Relaxed surfaces of La6Co2Ag (Immm)

Miller indices refer to the conventional cell with roughly a = 9.5 Å, b = 10.3 Å, c = 10.5 Å. A slab's termination, or an adsorbate's site, needn't be the most stable one. Unless it was free, the lattice is the bulk crystal's, which may come from another functional.

A (110) slab with CO added as an adsorbate (Ag8CCo16La48O), relaxed in r2SCAN with the first 38 atoms held:
74
Lattice="10.4742 0 0 0 14.0203 0 0 0 29.5868" pbc="T T F"
Ag 5.237 10.355 6.804
Ag 0 11.627 7.159
La 5.237 7.321 7.433
La 3.217 12.667 7.949
La 7.257 12.667 7.949
La 1.933 5.451 8.047
La 8.541 5.451 8.047
La 0 1.022 8.053
La 1.831 9.009 8.587
La 8.643 9.009 8.587
La 3.513 2.084 8.764
La 6.961 2.084 8.764
Co 5.237 13.631 9.046
Co 0 6.475 9.076
Co 3.738 7.587 9.665
Co 6.736 7.587 9.665
La 5.237 10.16 9.846
Co 1.493 0.692 9.995
Co 8.982 0.692 9.995
La 5.237 5.309 10.18
La 0 12.114 10.168
La 0 3.587 10.622
Co 5.237 2.005 10.974
Co 0 9.099 11.288
La 1.803 6.669 11.395
La 8.672 6.669 11.395
La 3.494 13.505 11.426
La 6.98 13.505 11.426
La 3.179 3.023 12.117
La 7.295 3.023 12.117
La 2.277 10.044 12.088
La 8.198 10.044 12.088
La 0 0.791 12.462
La 5.237 7.818 12.697
Ag 5.237 11.353 13.378
Ag 0 11.488 13.43
Ag 5.237 4.683 13.657
Ag 0 4.817 13.709
La 0.043 8.32 14.414
La 5.215 1.291 14.573
La 8.195 13.142 14.833
La 7.63 5.969 14.904
La 3.163 6.25 15.186
La 1.811 13.289 15.179
La 8.782 2.578 15.626
La 7.011 9.365 15.623
La 1.827 2.739 15.801
La 3.23 9.621 15.819
Co 5.292 7.215 16.023
Co 10.325 0.25 16.097
Co 6.414 1.041 16.648
La 4.961 12.459 16.559
La 5.372 3.95 16.94
La 10.144 11.021 16.949
Co 1.301 8.181 17.103
Co 3.705 1.565 17.331
La 0.115 6.014 17.266
Co 9.008 8.63 17.451
Co 5.113 9.454 17.719
Co 10.322 2.426 18.018
La 7.024 6.989 18.311
La 8.264 13.941 18.255
La 3.33 7.237 18.671
La 1.249 13.998 18.701
La 6.752 10.406 18.989
La 4.984 1.01 19.163
La 8.719 3.43 19.188
La 2.291 3.49 19.199
La 2.748 10.926 19.243
O 9.787 12.198 19.16
C 0.534 11.587 19.359
La 10.296 8.984 19.661
Ag 5.409 4.476 19.938
Ag 0.375 5.867 20.332
